Relaxed surfaces of Ti4N3 (P2/c)

Miller indices refer to the conventional cell with roughly a = 5.2 Å, b = 6.0 Å, c = 5.2 Å, beta = 109.7°. A slab's termination, or an adsorbate's site, needn't be the most stable one. Unless it was free, the lattice is the bulk crystal's, which may come from another functional.

A (121) slab (30 N and 40 Ti atoms), relaxed in r2SCAN:
70
Lattice="8.4099 0 0 0.0011 8.5565 0 0 0 23.2255" pbc="T T F"
N 0.006 3.179 7.326
N 2.108 5.33 7.32
N 6.275 5.326 7.314
N 0.007 7.501 7.306
N 4.157 7.495 7.35
N 6.271 1.082 7.359
Ti 4.265 0.916 7.508
Ti 8.3 1.008 7.501
Ti 1.982 3.343 7.488
Ti 6.436 3.284 7.506
Ti 8.404 5.393 7.492
Ti 4.195 5.5 7.524
Ti 2.029 7.325 7.531
Ti 6.338 7.414 7.515
N 4.2 1.062 9.509
Ti 6.297 1.118 9.475
N 8.406 1.066 9.521
Ti 8.404 3.127 9.472
N 2.092 3.219 9.511
N 6.302 3.205 9.516
Ti 2.138 5.265 9.524
N 4.213 5.345 9.51
Ti 6.29 5.294 9.52
Ti 4.261 7.516 9.539
N 6.306 7.475 9.519
Ti 8.357 7.57 9.509
Ti 2.108 1.169 9.554
Ti 4.195 3.161 9.573
Ti 4.206 5.394 11.537
Ti 6.312 7.385 11.547
Ti 0.04 0.964 11.62
Ti 4.166 1.018 11.602
N 2.102 1.059 11.606
N 4.216 3.219 11.619
Ti 2.151 3.26 11.623
Ti 6.277 3.314 11.605
N 2.107 5.353 11.597
N 6.316 5.355 11.627
N 0.003 7.48 11.598
N 4.212 7.481 11.629
Ti 0.006 5.45 11.679
Ti 2.112 7.44 11.688
N 0.016 1.073 13.709
Ti 2.122 1.117 13.652
N 4.226 1.059 13.714
Ti 4.209 3.109 13.671
Ti 0.021 3.16 13.75
N 2.118 3.216 13.716
N 6.322 3.212 13.705
Ti 2.057 5.318 13.687
Ti 6.371 5.265 13.717
N 0.013 5.359 13.706
Ti 0.029 7.541 13.706
N 2.106 7.49 13.715
Ti 4.18 7.57 13.701
Ti 6.324 1.151 13.753
Ti 4.335 0.935 15.738
Ti 8.291 0.994 15.719
Ti 6.428 3.27 15.725
Ti 2.053 3.362 15.717
Ti 8.39 5.42 15.711
Ti 4.29 5.51 15.694
Ti 2.124 7.334 15.701
Ti 6.325 7.442 15.734
N 6.311 1.099 15.899
N 0.047 3.196 15.867
N 2.162 5.34 15.876
N 6.312 5.334 15.919
N 0.044 7.509 15.912
N 4.21 7.504 15.905

A (10-1) slab (18 N and 24 Ti atoms), relaxed in r2SCAN:
42
Lattice="5.9332 0 0 0 5.9602 0 0 0 25.6248" pbc="T T F"
N 0.745 0.743 7.385
N 0.745 3.726 7.427
N 3.705 3.732 7.383
Ti 2.17 5.158 7.509
Ti 2.183 2.301 7.605
Ti 5.257 2.299 7.565
Ti 5.244 5.158 7.606
Ti 0.731 0.759 9.526
N 2.227 2.225 9.615
N 5.204 2.232 9.602
Ti 3.735 3.69 9.581
N 5.191 5.224 9.611
Ti 3.726 0.763 9.703
Ti 0.733 3.713 9.67
Ti 5.17 5.178 11.637
N 3.707 0.732 11.739
Ti 2.266 2.28 11.695
N 3.713 3.735 11.749
Ti 5.157 2.271 11.782
N 0.741 3.723 11.753
Ti 2.247 5.179 11.858
Ti 3.684 0.781 13.766
Ti 0.774 3.689 13.843
N 2.218 2.225 13.876
N 5.191 2.237 13.872
Ti 3.665 3.681 13.93
N 2.224 5.228 13.886
Ti 0.762 0.782 13.988
Ti 2.206 5.197 15.921
N 0.74 0.737 16.013
Ti 5.199 2.248 15.954
Ti 2.196 2.27 16.043
N 0.728 3.728 16.022
N 3.705 3.736 16.009
Ti 5.2 5.201 16.099
Ti 0.688 0.802 18.018
Ti 3.749 3.66 18.019
Ti 3.762 0.803 18.115
Ti 0.674 3.661 18.06
N 2.226 2.228 18.242
N 5.187 2.234 18.198
N 5.186 5.217 18.239

A (111) slab (24 N and 32 Ti atoms), relaxed in r2SCAN:
56
Lattice="7.9135 0 0 3.2882 7.1987 0 0 0 24.7443" pbc="T T F"
N 5.747 4.974 7.401
Ti 6.724 3.302 7.52
Ti 4.703 6.597 7.604
N 5.313 2.127 7.997
N 2.992 5.755 7.98
Ti 6.493 0.308 8.205
Ti 4.134 3.978 8.197
N 2.509 2.86 8.682
N 8.147 6.522 8.738
Ti 3.754 1.208 8.783
Ti 9.393 4.686 8.809
N 7.603 3.628 9.312
Ti 6.575 5.421 9.291
Ti 8.757 1.929 9.352
Ti 5.943 2.467 10.048
N 7.066 0.734 10.062
Ti 3.51 6.175 10.083
N 4.235 1.446 10.741
N 9.822 5.044 10.728
Ti 8.639 6.882 10.724
Ti 3.058 3.185 10.764
N 1.386 2.151 11.35
Ti 8.134 4.035 11.319
N 6.991 5.773 11.366
Ti 2.607 0.328 11.451
Ti 7.73 1.022 12.006
N 4.154 6.475 12.022
Ti 5.285 4.784 12.07
Ti 4.673 1.862 12.739
N 3.624 3.608 12.722
Ti 2.493 5.299 12.674
Ti 1.882 2.556 13.293
N 3.103 0.733 13.395
N 8.7 4.31 13.378
Ti 7.557 6.048 13.425
N 8.168 1.439 14.003
Ti 7.052 3.201 14.02
N 5.869 5.039 14.017
Ti 4.719 6.898 13.98
Ti 6.46 0.418 14.696
N 5.337 2.15 14.683
Ti 4.267 3.908 14.662
Ti 3.645 0.956 15.392
N 8.088 6.455 15.432
Ti 9.116 4.662 15.454
Ti 6.298 5.397 15.935
Ti 8.649 1.676 15.961
N 7.544 3.561 16.006
N 1.98 0.024 16.062
Ti 5.909 2.576 16.539
Ti 3.643 6.105 16.548
N 7.09 0.758 16.747
N 4.785 4.328 16.764
Ti 3.074 3.486 17.141
Ti 8.967 6.781 17.225
N 9.944 5.109 17.344
